Relaxed structures: Ca6RuO8

In Ca6RuO8, one Ru atom in 4 was replaced by V, Fe or Ir. All runs used one cell of 60 atoms, in which the atoms and the lattice relaxed.

Ca6RuO8 (Fm-3m), spin-polarized, relaxed in r2SCAN:
{"group": "Fm-3m", "cell": {"a": 9.425}, "sites": [["Ca", "24d", 0, 0.25, 0.25], ["O", "8c", 0.25, 0.25, 0.25], ["O", "24e", 0, 0, 0.2181], ["Ru", "4a", 0, 0, 0]]}

Ca6RuO8 (Fm-3m), spin-polarized, relaxed in PBEsol:
{"group": "Fm-3m", "cell": {"a": 9.369}, "sites": [["Ca", "24d", 0, 0.25, 0.25], ["O", "8c", 0.25, 0.25, 0.25], ["O", "24e", 0, 0, 0.2185], ["Ru", "4a", 0, 0, 0]]}

Ca6RuO8 (Fm-3m), spin-polarized, relaxed in r2SCAN+rVV10:
{"group": "Fm-3m", "cell": {"a": 9.396}, "sites": [["Ca", "24d", 0, 0.25, 0.25], ["O", "8c", 0.25, 0.25, 0.25], ["O", "24e", 0, 0, 0.2185], ["Ru", "4a", 0, 0, 0]]}

V substituting for Ru in Ca6RuO8 (Fm-3m), 1 in 4, spin-polarized, relaxed in r2SCAN:
{"group": "Pm-3m", "cell": {"a": 9.418}, "sites": [["Ca", "12i", 0, 0.2498, 0.2498], ["Ca", "12j", 0.2475, 0.2475, 0.5], ["O", "6e", 0, 0, 0.2085], ["O", "6f", 0.2127, 0.5, 0.5], ["O", "8g", 0.2503, 0.2503, 0.2503], ["O", "12h", 0, 0.2774, 0.5], ["Ru", "3c", 0, 0.5, 0.5], ["V", "1a", 0, 0, 0]]}

V substituting for Ru in Ca6RuO8 (Fm-3m), 1 in 4, spin-polarized, relaxed in PBEsol:
{"group": "Pm-3m", "cell": {"a": 9.355}, "sites": [["Ca", "12i", 0, 0.251, 0.251], ["Ca", "12j", 0.2495, 0.2495, 0.5], ["O", "6e", 0, 0, 0.2066], ["O", "6f", 0.2175, 0.5, 0.5], ["O", "8g", 0.2495, 0.2495, 0.2495], ["O", "12h", 0, 0.2779, 0.5], ["Ru", "3c", 0, 0.5, 0.5], ["V", "1a", 0, 0, 0]]}

V substituting for Ru in Ca6RuO8 (Fm-3m), 1 in 4, spin-polarized, relaxed in r2SCAN+rVV10:
{"group": "Pm-3m", "cell": {"a": 9.388}, "sites": [["Ca", "12i", 0, 0.25, 0.25], ["Ca", "12j", 0.2477, 0.2477, 0.5], ["O", "6e", 0, 0, 0.2086], ["O", "6f", 0.2134, 0.5, 0.5], ["O", "8g", 0.2502, 0.2502, 0.2502], ["O", "12h", 0, 0.2769, 0.5], ["Ru", "3c", 0, 0.5, 0.5], ["V", "1a", 0, 0, 0]]}

Fe substituting for Ru in Ca6RuO8 (Fm-3m), 1 in 4, spin-polarized, relaxed in r2SCAN:
{"group": "Pm-3m", "cell": {"a": 9.43}, "sites": [["Ca", "12i", 0, 0.2471, 0.2471], ["Ca", "12j", 0.2497, 0.2497, 0.5], ["Fe", "1a", 0, 0, 0], ["O", "6e", 0, 0, 0.2226], ["O", "6f", 0.2179, 0.5, 0.5], ["O", "8g", 0.2507, 0.2507, 0.2507], ["O", "12h", 0, 0.2857, 0.5], ["Ru", "3c", 0, 0.5, 0.5]]}

Fe substituting for Ru in Ca6RuO8 (Fm-3m), 1 in 4, spin-polarized, relaxed in PBEsol:
{"group": "Pm-3m", "cell": {"a": 9.374}, "sites": [["Ca", "12i", 0, 0.2472, 0.2472], ["Ca", "12j", 0.2497, 0.2497, 0.5], ["Fe", "1a", 0, 0, 0], ["O", "6e", 0, 0, 0.2236], ["O", "6f", 0.2183, 0.5, 0.5], ["O", "8g", 0.2507, 0.2507, 0.2507], ["O", "12h", 0, 0.2851, 0.5], ["Ru", "3c", 0, 0.5, 0.5]]}

Fe substituting for Ru in Ca6RuO8 (Fm-3m), 1 in 4, spin-polarized, relaxed in r2SCAN+rVV10:
{"group": "Pm-3m", "cell": {"a": 9.4}, "sites": [["Ca", "12i", 0, 0.2472, 0.2472], ["Ca", "12j", 0.2497, 0.2497, 0.5], ["Fe", "1a", 0, 0, 0], ["O", "6e", 0, 0, 0.2229], ["O", "6f", 0.2183, 0.5, 0.5], ["O", "8g", 0.2507, 0.2507, 0.2507], ["O", "12h", 0, 0.2852, 0.5], ["Ru", "3c", 0, 0.5, 0.5]]}

Ir substituting for Ru in Ca6RuO8 (Fm-3m), 1 in 4, spin-polarized, relaxed in r2SCAN:
{"group": "Pm-3m", "cell": {"a": 9.426}, "sites": [["Ca", "12i", 0, 0.247, 0.247], ["Ca", "12j", 0.2495, 0.2495, 0.5], ["Ir", "1a", 0, 0, 0], ["O", "6e", 0, 0, 0.2282], ["O", "6f", 0.2177, 0.5, 0.5], ["O", "8g", 0.2505, 0.2505, 0.2505], ["O", "12h", 0, 0.2854, 0.5], ["Ru", "3c", 0, 0.5, 0.5]]}

Ir substituting for Ru in Ca6RuO8 (Fm-3m), 1 in 4, spin-polarized, relaxed in PBEsol:
{"group": "Pm-3m", "cell": {"a": 9.369}, "sites": [["Ca", "12i", 0, 0.2478, 0.2478], ["Ca", "12j", 0.2499, 0.2499, 0.5], ["Ir", "1a", 0, 0, 0], ["O", "6e", 0, 0, 0.2262], ["O", "6f", 0.2189, 0.5, 0.5], ["O", "8g", 0.2503, 0.2503, 0.2503], ["O", "12h", 0, 0.2843, 0.5], ["Ru", "3c", 0, 0.5, 0.5]]}

Ir substituting for Ru in Ca6RuO8 (Fm-3m), 1 in 4, spin-polarized, relaxed in r2SCAN+rVV10:
{"group": "Pm-3m", "cell": {"a": 9.396}, "sites": [["Ca", "12i", 0, 0.2472, 0.2472], ["Ca", "12j", 0.2496, 0.2496, 0.5], ["Ir", "1a", 0, 0, 0], ["O", "6e", 0, 0, 0.2285], ["O", "6f", 0.2184, 0.5, 0.5], ["O", "8g", 0.2505, 0.2505, 0.2505], ["O", "12h", 0, 0.285, 0.5], ["Ru", "3c", 0, 0.5, 0.5]]}
